Relaxed point defects in CdSb2 (I4122)

Each is one defect in a periodic cell, named by the atoms that it adds and removes. Nearby atoms may have rearranged, and its site needn't be the most stable one. Unless it was free, the lattice is the bulk crystal's, which may come from another functional.

One interstitial H atom (Cd16HSb32, charge +1), relaxed in r2SCAN+rVV10:
49
Lattice="-8.6496 8.6496 0 -8.6496 -8.6496 0 -8.6496 0 10.0822" pbc="T T T"
Sb -3.945 -2.081 0.553
Sb -4.703 2.185 0.613
Sb -12.581 -2.199 0.679
Sb -13.455 2.36 0.879
Cd -8.688 -4.342 1.243
Cd -8.65 4.333 1.254
Sb -15.122 0.282 1.828
Sb -10.805 -0.329 1.862
Sb -2.145 -0.327 1.888
Sb -6.472 0.381 1.88
Cd -12.946 -4.385 2.544
Cd -13.111 4.835 2.699
Sb -17.659 -2.142 3.133
Sb -9.01 -2.138 3.105
Sb -16.92 2.123 3.087
Sb -8.282 2.184 3.134
Cd -12.986 -0.031 3.77
Cd -4.333 0.016 3.778
Sb -15.116 -4.674 4.402
Sb -10.779 -3.939 4.385
Sb -15.157 3.92 4.417
Sb -10.769 4.684 4.404
Cd -17.313 0.014 5.034
Cd -8.709 0.031 4.985
Sb -13.314 2.167 5.639
Sb -13.324 -6.469 5.67
Sb -12.603 -2.168 5.661
Sb -12.569 6.508 5.664
Cd -17.258 -4.26 6.296
Cd -17.331 4.314 6.303
Sb -10.789 -0.374 6.912
Sb -19.453 -0.3 6.944
Sb -15.12 0.379 6.903
Sb -6.534 0.43 6.865
Cd -12.988 4.334 7.534
Cd -12.946 -4.32 7.557
Sb -16.951 -6.438 8.193
Sb -17.676 -2.124 8.184
Sb -16.926 2.175 8.178
Sb -17.659 6.481 8.189
Cd -21.862 -0.471 8.647
Cd -12.95 0.102 8.761
Sb -15.139 -4.617 9.418
Sb -19.447 -3.958 9.417
Sb -15.13 3.988 9.434
Sb -19.457 4.701 9.465
H -21.371 1.473 9.613
Cd -8.709 0.049 10.036
Cd -17.29 0.027 10.073

One interstitial H atom (Cd16HSb32, charge -1), relaxed in r2SCAN+rVV10:
49
Lattice="-8.6496 8.6496 0 -8.6496 -8.6496 0 -8.6496 0 10.0822" pbc="T T T"
Cd -8.623 -8.588 0.003
Cd -8.765 0.012 -0.001
Sb -12.685 -2.04 0.525
Sb -4.733 2.145 0.645
Sb -3.996 -2.124 0.663
Sb -13.415 2.19 0.944
Cd -8.616 -4.296 1.242
Cd -8.642 4.329 1.304
Sb -6.554 0.33 1.844
Sb -10.891 -0.327 1.937
Sb -2.154 -0.34 1.885
Sb -15.233 0.363 2.039
Cd -13.021 -4.209 2.418
Cd -13.049 4.449 2.635
Sb -8.378 2.118 3.122
Sb -17.682 -2.151 3.167
Sb -9.104 -2.156 3.162
Sb -17.048 2.218 3.22
Cd -4.385 -0.104 3.69
Cd -13.076 -0.149 3.917
Sb -15.203 -4.681 4.296
Sb -10.873 -3.986 4.411
Sb -10.802 4.678 4.438
Sb -15.209 4.001 4.491
Cd -17.309 0.009 5.05
Cd -8.607 -0.033 5.09
Sb -13.391 -6.511 5.403
Sb -13.383 2.18 5.679
Sb -12.647 6.459 5.665
Sb -12.679 -2.288 5.823
Cd -17.254 -4.33 6.307
Cd -17.394 4.334 6.354
Sb -19.445 -0.426 6.866
Sb -10.83 -0.408 6.926
Sb -6.398 0.387 6.908
Sb -15.161 0.385 6.963
Cd -12.706 -4.76 7.615
Cd -12.984 4.318 7.585
Sb -16.855 -6.471 8.196
Sb -17.66 -2.174 8.187
H -20.833 2.152 8.234
Sb -16.997 2.168 8.213
Sb -17.647 6.52 8.239
Cd -12.979 0.01 8.817
Cd -21.384 0.425 8.82
Sb -15.05 -4.694 9.512
Sb -19.486 -3.914 9.483
Sb -15.156 3.951 9.457
Sb -19.425 4.77 9.561

One interstitial F atom (Cd16FSb32, charge +1), loosely relaxed in r2SCAN+rVV10:
49
Lattice="-8.6496 8.6496 0 -8.6496 -8.6496 0 -8.6496 0 10.0822" pbc="T T T"
Sb -12.578 -2.158 0.603
Sb -3.918 -2.127 0.626
Sb -13.292 2.148 0.65
Sb -4.655 2.176 0.604
Cd -8.754 3.884 1.068
Cd -8.547 -4.197 1.188
Sb -2.112 -0.287 1.832
Sb -6.425 0.341 1.838
Sb -10.783 -0.354 1.878
Sb -15.09 0.368 1.927
F -8.053 5.828 2.22
Cd -12.965 -4.294 2.486
Cd -13.02 4.397 2.479
Sb -9.01 -2.159 3.139
Sb -16.887 2.243 3.063
Sb -8.207 2.111 3.174
Sb -17.884 -1.868 3.595
Cd -4.313 -0.025 3.748
Cd -12.938 -0.024 3.795
Sb -15.092 -4.669 4.373
Sb -10.779 -3.98 4.38
Sb -15.088 3.984 4.419
Sb -10.773 4.552 4.359
Cd -8.589 -0.051 5.042
Cd -17.374 0.563 5.266
Sb -13.311 -6.484 5.619
Sb -12.569 6.429 5.617
Sb -12.575 -2.179 5.663
Sb -13.305 2.16 5.654
Cd -17.252 -4.377 6.302
Cd -17.292 4.306 6.28
Sb -10.745 -0.391 6.909
Sb -15.058 0.338 6.946
Sb -6.42 0.356 6.896
Sb -19.443 -0.411 6.95
Cd -12.938 -4.352 7.515
Cd -12.91 4.302 7.555
Sb -16.888 -6.529 8.196
Sb -17.597 -2.167 8.159
Sb -16.875 2.165 8.188
Sb -17.604 6.466 8.173
Cd -21.622 0 8.828
Cd -12.862 0.054 8.805
Sb -15.062 -4.722 9.417
Sb -19.401 -3.949 9.434
Sb -15.078 3.997 9.432
Sb -19.445 4.724 9.405
Cd -25.797 -0.093 10.081
Cd -17.289 0.001 10.067

One interstitial P atom (Cd16PSb32, charge -3), relaxed in r2SCAN+rVV10:
49
Lattice="-8.6496 8.6496 0 -8.6496 -8.6496 0 -8.6496 0 10.0822" pbc="T T T"
Cd -8.733 0.094 0.03
Cd -0.268 0.151 0.019
Sb -13.381 2.289 0.49
Sb -12.752 -2.094 0.661
Sb -4.681 2.103 0.66
Sb -3.712 -2.353 0.79
Cd -8.894 3.792 1.11
Cd -8.773 -4.576 1.463
Sb -15.242 0.5 1.785
Sb -10.889 -0.317 1.921
Sb -6.491 0.262 1.874
Sb -16.632 -2.367 2.139
Sb -10.866 -7.994 2.316
Cd -12.968 -4.331 2.489
P -10.428 6.785 2.47
Cd -12.995 4.097 2.601
Sb -9.083 -2.158 3.121
Sb -8.336 1.986 3.2
Sb -17.026 2.059 3.448
Cd -13.144 0.034 3.714
Cd -4.495 -0.031 3.905
Sb -15.239 -4.668 4.26
Sb -10.884 4.984 4.301
Sb -10.828 -3.982 4.429
Sb -15.042 4.037 4.546
Cd -16.867 -1.11 4.918
Cd -8.6 -0.178 5.151
Sb -12.668 -2.144 5.614
Sb -13.475 -6.435 5.699
Sb -13.287 2.128 5.728
Sb -12.781 6.48 5.796
Cd -17.237 -3.926 6.14
Cd -17.244 4.396 6.31
Sb -19.407 -0.306 6.832
Sb -10.846 -0.416 6.956
Sb -15.01 0.21 6.981
Sb -6.573 0.445 7.067
Cd -13.202 -4.235 7.513
Cd -12.958 4.259 7.647
Sb -16.938 2.037 8.036
Sb -17.104 -6.298 8.087
Sb -17.766 -2.106 8.292
Sb -17.701 6.446 8.272
Cd -21.444 0.114 8.765
Cd -12.918 -0.159 8.993
Sb -19.545 4.464 9.274
Sb -15.167 3.851 9.398
Sb -15.277 -4.558 9.48
Sb -19.508 -3.924 9.585

One interstitial P atom (Cd16PSb32, charge -1), relaxed in r2SCAN+rVV10:
49
Lattice="-8.6496 8.6496 0 -8.6496 -8.6496 0 -8.6496 0 10.0822" pbc="T T T"
Cd -8.243 7.968 0.148
Sb -12.432 -2.087 0.607
Sb -3.817 -2.094 0.644
Sb -13.165 2.297 0.624
Sb -4.679 2.353 0.686
Cd -8.557 -4.26 1.221
Cd -9.064 3.819 1.234
P -7.702 5.881 1.668
Sb -6.4 0.385 1.813
Sb -10.657 -0.311 1.905
Sb -2.035 -0.249 1.914
Sb -14.926 0.523 1.896
Cd -13.971 -3.7 2.321
Cd -12.982 4.484 2.549
Sb -16.8 2.236 3.113
Sb -8.986 -2.215 3.181
Sb -8.259 1.998 3.237
Sb -17.683 -1.863 3.585
Cd -4.247 0.031 3.697
Cd -12.87 0.053 3.777
Sb -10.916 -4.048 4.16
Sb -10.724 4.677 4.426
Sb -15.042 4.008 4.479
Sb -15.176 -4.84 4.593
Cd -8.579 -0.131 5.13
Cd -17.318 0.439 5.261
Sb -12.614 -2.208 5.545
Sb -12.575 6.497 5.635
Sb -13.288 -6.578 5.701
Sb -13.216 2.189 5.678
Cd -17.524 4.197 6.087
Cd -17.383 -4.587 6.466
Sb -10.823 -0.433 6.889
Sb -14.984 0.359 6.944
Sb -19.432 -0.378 6.982
Sb -6.41 0.282 7.008
Cd -13.002 -4.314 7.464
Cd -12.959 4.378 7.563
Sb -17.647 6.371 7.978
Sb -16.872 2.17 8.099
Sb -17.601 -2.187 8.153
Sb -16.909 -6.682 8.391
Cd -21.543 0.063 8.899
Cd -12.849 0.182 8.92
Sb -15.133 4.037 9.315
Sb -19.484 4.684 9.316
Sb -15.09 -4.721 9.399
Sb -19.382 -3.978 9.457
Cd -17.217 0.004 10.003

One interstitial P atom (Cd16PSb32, charge +1), relaxed in r2SCAN+rVV10:
49
Lattice="-8.6496 8.6496 0 -8.6496 -8.6496 0 -8.6496 0 10.0822" pbc="T T T"
Cd -8.693 0.058 0.003
Sb -12.75 -2.169 0.625
Sb -4.045 -2.232 0.643
Sb -4.758 2.122 0.571
Sb -13.424 2.171 0.588
Cd -8.88 4.148 1.078
Cd -8.752 -4.312 1.238
Sb -10.876 -0.386 1.816
Sb -15.222 0.334 1.867
Sb -6.527 0.329 1.887
Sb -10.741 8.063 1.932
Cd -12.764 -4.443 2.387
Cd -13.028 4.26 2.55
P -9.426 6.043 2.771
Sb -9.108 -2.166 3.125
Sb -17.039 2.148 3.104
Sb -8.472 2.077 3.076
Cd -12.903 0.209 3.704
Cd -4.321 -0.017 3.75
Sb -15.065 -4.908 4.038
Sb -16.014 -2.065 4.243
Sb -10.88 -3.938 4.439
Sb -15.231 3.93 4.393
Sb -10.83 4.627 4.356
Cd -8.753 -0.035 5.032
Cd -17.577 0.265 5.183
Sb -12.709 -2.069 5.55
Sb -12.643 6.449 5.6
Sb -13.367 -6.516 5.695
Sb -13.448 2.158 5.708
Cd -17.126 -4.061 6.238
Cd -17.332 4.356 6.293
Sb -10.893 -0.333 6.923
Sb -6.576 0.377 6.88
Sb -19.581 -0.404 7.007
Sb -15.199 0.366 7.018
Cd -13.206 -4.173 7.434
Cd -13.059 4.349 7.533
Sb -17.033 -6.422 8.088
Sb -17.021 2.195 8.206
Sb -17.789 6.469 8.165
Sb -17.758 -2.135 8.295
Cd -21.805 -0.027 8.83
Cd -13.035 -0.058 8.854
Sb -19.627 4.63 9.296
Sb -15.213 -4.672 9.442
Sb -19.559 -3.964 9.441
Sb -15.19 3.977 9.46
Cd -8.707 0.032 10.003

One interstitial P atom (Cd16PSb32, charge +3), relaxed in r2SCAN+rVV10:
49
Lattice="-8.6496 8.6496 0 -8.6496 -8.6496 0 -8.6496 0 10.0822" pbc="T T T"
Cd -8.613 8.584 0.034
Sb -12.715 -2.202 0.5
Sb -4.003 -2.095 0.482
P -13.588 1.977 0.499
Sb -4.735 2.137 0.631
Cd -8.722 -4.369 1.239
Cd -8.182 4.634 1.292
Sb -10.812 -0.478 1.74
Sb -2.196 -0.381 1.844
Sb -15.063 0.415 1.857
Sb -6.551 0.364 1.865
Sb -11.271 2.814 1.992
Cd -13.829 4.984 2.442
Cd -13.006 -4.302 2.452
Sb -9.025 -2.195 3.143
Sb -16.989 2.117 3.084
Sb -17.724 -2.135 3.178
Sb -8.307 2.183 3.164
Cd -4.346 0.04 3.722
Cd -12.932 -0.065 3.751
Sb -10.852 -3.984 4.35
Sb -15.134 -4.604 4.404
Sb -10.805 4.665 4.432
Sb -15.269 3.866 4.513
Cd -8.707 -0.012 5.033
Cd -17.367 0.05 5.036
Sb -13.4 -6.502 5.625
Sb -13.348 2.126 5.606
Sb -12.745 6.447 5.569
Sb -12.627 -2.213 5.691
Cd -17.262 -4.385 6.346
Cd -17.521 4.224 6.33
Sb -19.54 -0.438 6.847
Sb -15.162 0.333 6.878
Sb -6.51 0.318 6.896
Sb -10.765 -0.487 7.006
Cd -13.137 -4.368 7.536
Cd -12.877 4.275 7.467
Sb -17.702 -2.187 8.129
Sb -16.977 -6.575 8.211
Sb -17.005 2.106 8.163
Sb -17.656 6.334 8.329
Cd -12.959 0.145 8.718
Cd -21.662 0.101 8.802
Sb -15.102 3.883 9.305
Sb -19.469 -3.982 9.41
Sb -19.608 4.538 9.486
Sb -15.088 -4.886 9.559
Cd -17.254 -0.075 10.002

One interstitial P atom (Cd16PSb32, atomic moments summing to 0.5 μB), loosely relaxed in r2SCAN+rVV10:
49
Lattice="-8.6496 8.6496 0 -8.6496 -8.6496 0 -8.6496 0 10.0822" pbc="T T T"
Sb -4.08 -2.251 0.573
Sb -4.719 2.146 0.608
Sb -13.427 2.178 0.6
Sb -12.715 -2.187 0.67
Cd -8.862 4.108 1.077
Cd -8.731 -4.298 1.21
Sb -10.85 -0.37 1.83
Sb -15.251 0.327 1.938
Sb -6.508 0.329 1.851
Sb -10.791 8.048 1.862
Cd -12.975 -4.389 2.507
Cd -13.005 4.261 2.531
P -9.477 6.046 2.681
Sb -9.091 -2.165 3.125
Sb -8.352 2.093 3.105
Sb -17.025 2.237 3.106
Cd -4.332 -0.084 3.696
Cd -12.904 0.184 3.718
Sb -16.226 -1.786 4.137
Sb -10.802 4.635 4.34
Sb -15.084 -4.912 4.364
Sb -10.865 -3.96 4.405
Sb -15.196 3.992 4.398
Cd -8.745 -0.016 5.029
Cd -17.703 0.377 5.151
Sb -12.691 -2.106 5.553
Sb -12.599 6.46 5.603
Sb -13.282 -6.662 5.696
Sb -13.435 2.177 5.689
Cd -17.111 -4.044 6.221
Cd -17.344 4.341 6.287
Sb -10.879 -0.371 6.916
Sb -6.567 0.317 6.917
Sb -15.178 0.358 6.971
Sb -19.609 -0.351 7.051
Cd -13.157 -4.275 7.388
Cd -13.035 4.354 7.527
Sb -17.035 -6.455 8.096
Sb -16.986 2.169 8.185
Sb -17.78 6.444 8.181
Sb -17.772 -2.137 8.252
Cd -13.048 -0.026 8.825
Cd -21.813 -0.051 8.889
Sb -19.623 4.589 9.29
Sb -15.2 -4.688 9.4
Sb -19.553 -3.97 9.446
Sb -15.168 3.963 9.458
Cd -8.7 0.031 10.012
Cd -17.323 0.03 10.076

One interstitial P atom (Cd16PSb32, charge +2, atomic moments summing to 0.5 μB), relaxed in r2SCAN+rVV10:
49
Lattice="-8.6496 8.6496 0 -8.6496 -8.6496 0 -8.6496 0 10.0822" pbc="T T T"
P -13.663 1.745 0.396
Sb -12.74 -2.198 0.513
Sb -3.981 -2.125 0.535
Sb -4.766 2.177 0.632
Cd -8.622 4.419 1.243
Cd -8.617 -4.29 1.276
Sb -10.647 -0.48 1.364
Sb -15.183 0.254 1.794
Sb -2.18 -0.365 1.863
Sb -6.51 0.369 1.923
Sb -11.782 2.09 2.168
Cd -13.012 -4.309 2.478
Cd -13.269 5.004 2.772
Sb -9.055 -2.08 3.134
Sb -16.925 2.119 3.066
Sb -8.337 2.205 3.099
Sb -17.739 -2.178 3.172
Cd -13.103 -0.037 3.818
Cd -4.293 0.025 3.759
Sb -10.85 -3.908 4.319
Sb -15.16 -4.648 4.376
Sb -15.175 3.871 4.462
Sb -10.84 4.68 4.511
Cd -17.29 0.007 4.995
Cd -8.815 0.13 5.012
Sb -13.404 -6.49 5.616
Sb -12.671 -2.178 5.663
Sb -12.657 6.532 5.709
Sb -13.3 2.224 5.771
Cd -17.388 4.348 6.227
Cd -17.256 -4.372 6.323
Sb -6.565 0.352 6.83
Sb -10.85 -0.399 6.944
Sb -19.447 -0.325 6.906
Sb -15.15 0.397 6.905
Cd -12.987 -4.414 7.555
Cd -13.026 4.426 7.626
Sb -17.693 -2.2 8.105
Sb -17.031 2.192 8.114
Sb -16.925 -6.502 8.246
Sb -17.728 6.425 8.18
Cd -21.725 -0.05 8.665
Cd -12.981 0.12 8.792
Sb -15.201 3.946 9.419
Sb -19.448 -3.978 9.451
Sb -19.513 4.619 9.466
Sb -14.988 -4.887 9.606
Cd -16.914 -0.105 9.844
Cd -8.713 -0.066 10.029

One interstitial N atom (Cd16NSb32, charge -3), loosely relaxed in r2SCAN+rVV10:
49
Lattice="-8.6496 8.6496 0 -8.6496 -8.6496 0 -8.6496 0 10.0822" pbc="T T T"
Cd -8.613 -0.057 0.061
Cd -8.569 8.394 0.137
Sb -12.509 -1.902 0.321
Sb -4.026 -2.123 0.569
Sb -4.7 2.097 0.67
Sb -13.333 2.279 0.656
Cd -7.174 5.952 1.13
Cd -8.627 -4.27 1.247
N -13.715 -2.52 1.853
Sb -10.811 -0.244 1.9
Sb -2.234 -0.385 1.956
Sb -6.515 0.36 2.013
Sb -15.227 0.653 1.958
Cd -13.172 4.521 2.533
Cd -13.012 -4.476 2.612
Sb -8.4 2.256 3.031
Sb -9.116 -2.154 3.153
Sb -9.147 6.346 3.167
Sb -17.126 2.305 3.252
Cd -13.434 -0.923 3.461
Cd -4.345 -0.06 3.896
Sb -15.324 -4.665 4.478
Sb -10.844 -4.004 4.456
Sb -15.169 3.949 4.512
Sb -10.963 4.485 4.451
Cd -17.228 -0.173 4.945
Cd -8.785 0.183 4.917
Sb -13.25 2.065 5.493
Sb -13.555 -6.506 5.716
Sb -12.689 -2.272 5.791
Sb -12.658 6.414 5.774
Cd -17.454 -4.468 6.393
Cd -17.368 4.296 6.375
Sb -10.923 -0.328 6.822
Sb -15.138 0.345 6.849
Sb -19.438 -0.377 6.863
Sb -6.662 0.272 6.953
Cd -13.007 4.064 7.527
Cd -12.751 -4.527 7.657
Sb -9.156 -2.152 8.15
Sb -17.718 -2.202 8.203
Sb -16.993 2.063 8.182
Sb -17.055 -6.596 8.338
Cd -21.626 0.31 8.638
Cd -13.016 0.055 8.764
Sb -15.19 -4.694 9.379
Sb -15.145 3.839 9.381
Sb -19.534 -4.042 9.486
Sb -19.423 4.667 9.607

One interstitial N atom (Cd16NSb32, charge -1), loosely relaxed in r2SCAN+rVV10:
49
Lattice="-8.6496 8.6496 0 -8.6496 -8.6496 0 -8.6496 0 10.0822" pbc="T T T"
Cd -8.164 7.634 0.33
Sb -12.48 -2.106 0.591
Sb -3.866 -2.134 0.607
Sb -13.178 2.241 0.579
Sb -4.565 2.268 0.718
Cd -8.554 -4.277 1.239
Cd -8.74 4.119 1.156
Sb -6.404 0.396 1.818
Sb -10.7 -0.348 1.924
Sb -2.1 -0.261 1.854
Sb -14.961 0.501 1.877
N -7.954 6.033 1.925
Cd -14.464 -3.097 2.313
Cd -12.976 4.426 2.513
Sb -8.234 2.134 3.134
Sb -16.863 2.18 3.109
Sb -8.952 -2.194 3.187
Sb -17.775 -1.945 3.459
Cd -4.279 -0.035 3.703
Cd -12.909 -0.002 3.79
Sb -10.831 -4.042 4.239
Sb -15.063 3.948 4.437
Sb -10.741 4.58 4.407
Sb -15.139 -4.74 4.519
Cd -8.599 0.006 5.033
Cd -17.199 0.23 5.208
Sb -13.254 -6.501 5.612
Sb -12.52 -2.197 5.611
Sb -12.547 6.452 5.624
Sb -13.25 2.152 5.682
Cd -17.456 4.171 6.165
Cd -17.306 -4.56 6.435
Sb -19.415 -0.383 6.939
Sb -10.736 -0.378 6.924
Sb -6.417 0.381 6.913
Sb -14.997 0.327 6.985
Cd -12.948 -4.334 7.493
Cd -12.975 4.368 7.551
Sb -17.597 6.401 8.032
Sb -17.661 -2.218 8.192
Sb -16.869 2.125 8.153
Sb -16.904 -6.628 8.352
Cd -21.599 -0.003 8.816
Cd -12.79 0.199 8.906
Sb -15.073 -4.704 9.4
Sb -15.062 3.909 9.411
Sb -19.426 4.681 9.358
Sb -19.434 -4.036 9.495
Cd -17.24 -0.042 10.044

One interstitial N atom (Cd16NSb32, charge +1), loosely relaxed in r2SCAN+rVV10:
49
Lattice="-8.6496 8.6496 0 -8.6496 -8.6496 0 -8.6496 0 10.0822" pbc="T T T"
N -14.015 1.706 0.214
Sb -12.648 -2.151 0.63
Sb -4.718 2.194 0.608
Sb -4.025 -2.158 0.711
Sb -12.017 2.217 0.877
Cd -8.639 -4.372 1.208
Cd -8.627 4.43 1.271
Sb -15.053 0.493 1.675
Sb -10.743 -0.443 1.846
Sb -2.173 -0.338 1.896
Sb -6.504 0.432 1.926
Cd -12.962 -4.36 2.521
Cd -12.83 4.269 2.654
Sb -16.871 2.18 3.1
Sb -8.339 2.229 3.145
Sb -8.949 -2.257 3.212
Sb -17.628 -2.077 3.173
Cd -12.934 0.108 3.731
Cd -4.339 0.015 3.78
Sb -15.137 -4.675 4.422
Sb -10.821 -3.992 4.419
Sb -15.09 3.996 4.402
Sb -10.718 4.793 4.529
Cd -8.833 0.055 4.959
Cd -17.397 0.108 5.068
Sb -12.66 -2.179 5.633
Sb -13.372 -6.506 5.672
Sb -13.321 2.187 5.708
Sb -12.593 6.56 5.71
Cd -17.277 4.296 6.274
Cd -17.225 -4.268 6.379
Sb -6.587 0.321 6.802
Sb -10.874 -0.396 6.949
Sb -15.146 0.396 6.917
Sb -19.5 -0.263 7.032
Cd -13.082 -4.322 7.585
Cd -12.992 4.393 7.564
Sb -17.034 -6.557 8.144
Sb -17.667 6.486 8.128
Sb -17.676 -2.109 8.202
Sb -16.957 2.193 8.195
Cd -21.95 -0.044 8.833
Cd -13.075 -0.054 8.863
Sb -19.452 -3.923 9.444
Sb -15.145 4.001 9.442
Sb -19.519 4.731 9.494
Sb -15.012 -5.187 9.594
Cd -17.199 -0.015 10.071
Cd -8.713 -0.041 10.064

One interstitial N atom (Cd16NSb32, charge +3), relaxed in r2SCAN+rVV10:
49
Lattice="-8.6496 8.6496 0 -8.6496 -8.6496 0 -8.6496 0 10.0822" pbc="T T T"
Sb -3.987 -2.115 0.502
Sb -12.647 -2.222 0.631
Sb -4.75 2.149 0.628
N -13.942 2.221 0.738
Cd -8.488 4.393 1.216
Cd -8.583 -4.278 1.253
Sb -10.766 -0.362 1.644
Sb -14.999 0.631 1.66
Sb -2.145 -0.401 1.839
Sb -12.237 2.586 1.801
Sb -6.498 0.343 1.911
Cd -12.988 -4.41 2.531
Cd -13.51 5.309 2.854
Sb -17.687 -2.218 3.121
Sb -9.034 -2.114 3.126
Sb -16.976 2.132 3.07
Sb -8.316 2.168 3.107
Cd -12.946 0.019 3.681
Cd -4.264 0.057 3.741
Sb -10.831 -3.908 4.349
Sb -15.143 -4.704 4.397
Sb -10.771 4.595 4.424
Sb -15.255 3.877 4.509
Cd -17.24 -0.045 4.953
Cd -8.762 0.066 5.005
Sb -13.333 -6.503 5.649
Sb -13.305 2.177 5.629
Sb -12.577 6.451 5.632
Sb -12.643 -2.147 5.655
Cd -17.239 -4.362 6.341
Cd -17.469 4.263 6.319
Sb -6.545 0.394 6.824
Sb -19.41 -0.348 6.866
Sb -15.11 0.339 6.859
Sb -10.773 -0.453 6.987
Cd -13.047 -4.355 7.543
Cd -12.907 4.307 7.562
Sb -16.979 2.106 8.128
Sb -17.675 -2.204 8.152
Sb -16.91 -6.514 8.269
Sb -17.705 6.355 8.306
Cd -21.873 -0.648 8.494
Cd -12.924 0.174 8.738
Sb -15.139 3.913 9.344
Sb -19.428 -3.998 9.473
Sb -19.598 4.499 9.51
Sb -14.965 -4.966 9.668
Cd -17.089 -0.103 9.966
Cd -17.279 8.608 10.073

One interstitial N atom (Cd16NSb32, atomic moments summing to 0.5 μB), loosely relaxed in r2SCAN+rVV10:
49
Lattice="-8.6496 8.6496 0 -8.6496 -8.6496 0 -8.6496 0 10.0822" pbc="T T T"
Cd -8.581 -0.002 0.011
N -14.058 1.696 0.207
Sb -12.603 -2.122 0.648
Sb -4.691 2.187 0.608
Sb -3.996 -2.197 0.686
Sb -12.134 2.253 0.989
Cd -8.608 -4.392 1.17
Cd -8.646 4.426 1.246
Sb -15.075 0.485 1.671
Sb -10.693 -0.442 1.926
Sb -2.179 -0.36 1.884
Sb -6.487 0.422 1.915
Cd -12.947 -4.341 2.511
Cd -12.939 4.339 2.692
Sb -16.871 2.183 3.107
Sb -8.335 2.22 3.118
Sb -8.889 -2.314 3.187
Sb -17.64 -2.095 3.172
Cd -12.896 0.171 3.703
Cd -4.324 0.021 3.774
Sb -15.135 -4.674 4.391
Sb -10.807 -3.996 4.421
Sb -15.137 4.011 4.468
Sb -10.729 4.768 4.524
Cd -8.833 0.025 4.92
Cd -17.361 0.097 5.068
Sb -12.653 -2.157 5.612
Sb -13.388 -6.51 5.662
Sb -13.335 2.186 5.718
Sb -12.588 6.558 5.71
Cd -17.316 4.326 6.337
Cd -17.2 -4.251 6.363
Sb -6.598 0.31 6.794
Sb -10.866 -0.368 6.93
Sb -15.139 0.386 6.938
Sb -19.496 -0.257 7.026
Cd -13.04 -4.323 7.55
Cd -12.991 4.392 7.568
Sb -17.054 -6.549 8.111
Sb -17.672 -2.1 8.202
Sb -16.947 2.184 8.221
Sb -17.678 6.523 8.156
Cd -21.95 -0.042 8.831
Cd -13.066 -0.089 8.872
Sb -19.451 -3.914 9.44
Sb -15.016 -5.199 9.548
Sb -15.129 3.998 9.454
Sb -19.51 4.647 9.458
Cd -8.711 -0.02 10.072

One interstitial N atom (Cd16NSb32, charge +2, atomic moments summing to 0.5 μB), relaxed in r2SCAN+rVV10:
49
Lattice="-8.6496 8.6496 0 -8.6496 -8.6496 0 -8.6496 0 10.0822" pbc="T T T"
Sb -3.982 -2.141 0.529
N -13.871 1.605 0.467
Sb -12.7 -2.18 0.55
Sb -4.757 2.184 0.627
Cd -8.526 -4.316 1.249
Cd -8.601 4.43 1.256
Sb -10.671 -0.41 1.418
Sb -15.155 0.313 1.661
Sb -12.265 2.056 1.818
Sb -2.193 -0.368 1.862
Sb -6.521 0.394 1.914
Cd -12.972 -4.333 2.485
Cd -13.152 4.92 2.76
Sb -9.04 -2.08 3.136
Sb -16.901 2.105 3.061
Sb -8.372 2.199 3.099
Sb -17.701 -2.131 3.175
Cd -13.148 -0.06 3.797
Cd -4.34 -0.026 3.751
Sb -15.171 -4.668 4.344
Sb -10.825 -3.91 4.324
Sb -15.143 3.873 4.436
Sb -10.8 4.722 4.521
Cd -17.342 0.04 5.049
Cd -8.807 0.13 5.021
Sb -13.39 -6.492 5.581
Sb -12.665 -2.197 5.67
Sb -13.264 2.207 5.73
Sb -12.644 6.545 5.733
Cd -17.325 4.388 6.214
Cd -17.189 -4.296 6.341
Sb -6.536 0.363 6.839
Sb -10.85 -0.412 6.934
Sb -15.127 0.413 6.898
Sb -19.51 -0.271 6.983
Cd -12.933 -4.503 7.592
Cd -12.976 4.386 7.615
Sb -17.69 -2.138 8.117
Sb -16.981 2.233 8.104
Sb -16.892 -6.475 8.239
Sb -17.701 6.441 8.176
Cd -21.836 0.065 8.848
Cd -12.967 0.122 8.79
Sb -15.166 3.985 9.422
Sb -19.406 -3.949 9.461
Sb -19.474 4.627 9.477
Sb -14.81 -5.247 9.749
Cd -16.954 -0.035 9.854
Cd -8.793 -0.005 9.998

One interstitial Ni atom (Cd16NiSb32, charge +2), relaxed in r2SCAN+rVV10:
49
Lattice="-8.6496 8.6496 0 -8.6496 -8.6496 0 -8.6496 0 10.0822" pbc="T T T"
Cd -8.674 0.027 0.009
Sb -12.619 -2.185 0.644
Sb -4.184 -2.143 0.553
Sb -13.402 2.108 0.617
Sb -4.687 2.215 0.645
Cd -8.767 -4.371 1.279
Cd -8.579 4.244 1.331
Sb -10.79 -0.383 1.899
Sb -2.135 -0.402 1.871
Sb -15.176 0.319 1.898
Sb -6.451 0.372 1.854
Ni -10.828 5.625 1.882
Cd -13.064 4.276 2.483
Cd -12.937 -4.304 2.558
Sb -9 -2.168 3.154
Sb -8.251 2.117 3.206
Sb -16.953 2.151 3.15
Sb -17.53 -2.109 3.253
Cd -12.993 -0.005 3.757
Cd -4.319 0.013 3.756
Sb -15.096 -4.679 4.425
Sb -10.778 -3.964 4.432
Sb -15.127 3.95 4.417
Sb -10.822 4.683 4.361
Cd -8.637 -0.028 5.071
Cd -17.439 0.237 5.173
Sb -12.652 6.494 5.619
Sb -13.282 -6.433 5.709
Sb -12.587 -2.136 5.661
Sb -13.327 2.159 5.664
Cd -17.274 -4.264 6.268
Cd -17.305 4.309 6.324
Sb -6.44 0.424 6.916
Sb -19.503 -0.427 6.988
Sb -10.743 -0.42 6.974
Sb -15.093 0.356 6.952
Cd -13.026 4.39 7.527
Cd -13.144 -4.12 7.633
Sb -16.988 -6.467 8.138
Sb -17.674 -2.183 8.219
Sb -16.924 2.157 8.211
Sb -17.64 6.428 8.258
Cd -21.687 -0.068 8.847
Cd -12.842 0.18 8.795
Sb -19.475 -3.996 9.424
Sb -15.194 -4.705 9.514
Sb -15.127 3.995 9.464
Sb -19.464 4.661 9.539
Cd -8.675 0.058 10.041
